Relaxed point defects in V3Tc2 (I4/mmm)

Each is one defect in a periodic cell, named by the atoms that it adds and removes. Nearby atoms may have rearranged, and its site needn't be the most stable one. Unless it was free, the lattice is the bulk crystal's, which may come from another functional.

One V vacancy (Tc24V35), relaxed in r2SCAN:
59
Lattice="8.9905 2.9968 0 4.4953 -4.4953 7.5121 4.4953 -4.4953 -7.5121" pbc="T T T"
Tc 5.992 -2.998 -5.987
Tc 8.991 -2.997 -5.999
Tc 11.989 -2.996 -5.987
V 4.495 -4.495 -4.556
V 7.486 -4.496 -4.53
V 10.496 -4.487 -4.535
V 7.485 -1.507 -4.535
V 10.495 -1.498 -4.53
V 6.004 -6.002 -2.974
V 8.993 -5.999 -2.985
V 5.988 -2.999 -2.984
V 8.991 -2.997 -2.991
V 11.993 -2.994 -2.984
V 8.988 0.005 -2.985
V 11.977 0.008 -2.974
Tc 7.493 -7.493 -1.526
Tc 4.495 -4.495 -1.518
Tc 7.493 -4.494 -1.516
Tc 10.486 -4.493 -1.516
Tc 13.481 -4.499 -1.512
Tc 1.497 -1.497 -1.526
Tc 4.5 -1.494 -1.512
Tc 7.495 -1.5 -1.516
Tc 10.488 -1.5 -1.516
V 6.01 -6.007 0
V 8.998 -6.04 0
V 11.994 -6.005 0
V 15.037 -5.993 0
V 5.991 -2.996 0
V 8.991 -2.997 0
V 11.99 -2.998 0
V 2.944 0 0
V 5.987 0.012 0
V 8.983 0.046 0
V 11.971 0.013 0
Tc 7.493 -7.493 1.526
Tc 4.495 -4.495 1.518
Tc 7.493 -4.494 1.516
Tc 10.486 -4.493 1.516
Tc 13.481 -4.499 1.512
Tc 1.497 -1.497 1.526
Tc 4.5 -1.494 1.512
Tc 7.495 -1.5 1.516
Tc 10.488 -1.5 1.516
V 6.004 -6.002 2.974
V 8.993 -5.999 2.985
V 5.988 -2.999 2.984
V 8.991 -2.997 2.991
V 11.993 -2.994 2.984
V 8.988 0.005 2.985
V 11.977 0.008 2.974
V 7.486 -4.496 4.53
V 10.496 -4.487 4.535
V 7.485 -1.507 4.535
V 10.495 -1.498 4.53
V 4.495 -4.495 4.556
Tc 5.992 -2.998 5.987
Tc 8.991 -2.997 5.999
Tc 11.989 -2.996 5.987

One Tc vacancy (Tc23V36), relaxed in r2SCAN:
59
Lattice="8.9905 2.9968 0 4.4953 -4.4953 7.5121 4.4953 -4.4953 -7.5121" pbc="T T T"
Tc 5.994 -2.995 -5.997
Tc 8.991 -2.997 -5.992
Tc 11.987 -2.998 -5.997
V 4.495 -4.495 -4.555
V 7.481 -4.498 -4.515
V 10.486 -4.494 -4.524
V 7.495 -1.5 -4.524
V 10.5 -1.496 -4.515
V 8.982 -5.996 -2.989
V 5.948 -5.949 -2.955
V 3.042 -3.041 -2.955
V 5.956 -3.036 -2.952
V 8.991 -2.997 -2.993
V 12.025 -2.958 -2.952
V 8.999 0.002 -2.989
Tc 7.48 -4.495 -1.508
Tc 10.486 -4.489 -1.516
Tc 13.481 -4.487 -1.507
Tc 16.474 -4.489 -1.515
Tc 1.507 -1.504 -1.515
Tc 4.5 -1.507 -1.507
Tc 7.495 -1.505 -1.516
Tc 10.501 -1.498 -1.508
V 5.959 -5.958 -0.027
V 8.988 -5.993 0.001
V 11.985 -5.989 0.004
V 14.986 -5.99 0.004
V 3.032 -3.032 -0.027
V 5.962 -3.029 -0.031
V 8.991 -2.997 0.007
V 12.019 -2.965 -0.031
V 2.995 -0.003 0.004
V 5.996 -0.004 0.004
V 8.993 -0.001 0.001
Tc 7.486 -7.486 1.511
Tc 4.495 -4.495 1.506
Tc 7.49 -4.496 1.516
Tc 10.492 -4.492 1.512
Tc 13.486 -4.493 1.517
Tc 1.505 -1.505 1.511
Tc 4.495 -1.501 1.517
Tc 7.489 -1.502 1.512
Tc 10.491 -1.497 1.516
V 5.998 -5.996 2.986
V 8.99 -6.004 2.997
V 5.994 -2.995 2.985
V 8.991 -2.997 2.987
V 11.987 -2.999 2.985
V 8.991 0.011 2.997
V 11.983 0.003 2.986
V 4.495 -4.495 4.52
V 7.49 -4.502 4.522
V 10.493 -4.502 4.52
V 7.488 -1.492 4.52
V 10.491 -1.492 4.522
Tc 5.991 -2.996 5.997
Tc 8.991 -2.997 5.997
Tc 11.99 -2.997 5.997
V 4.495 -4.495 7.503
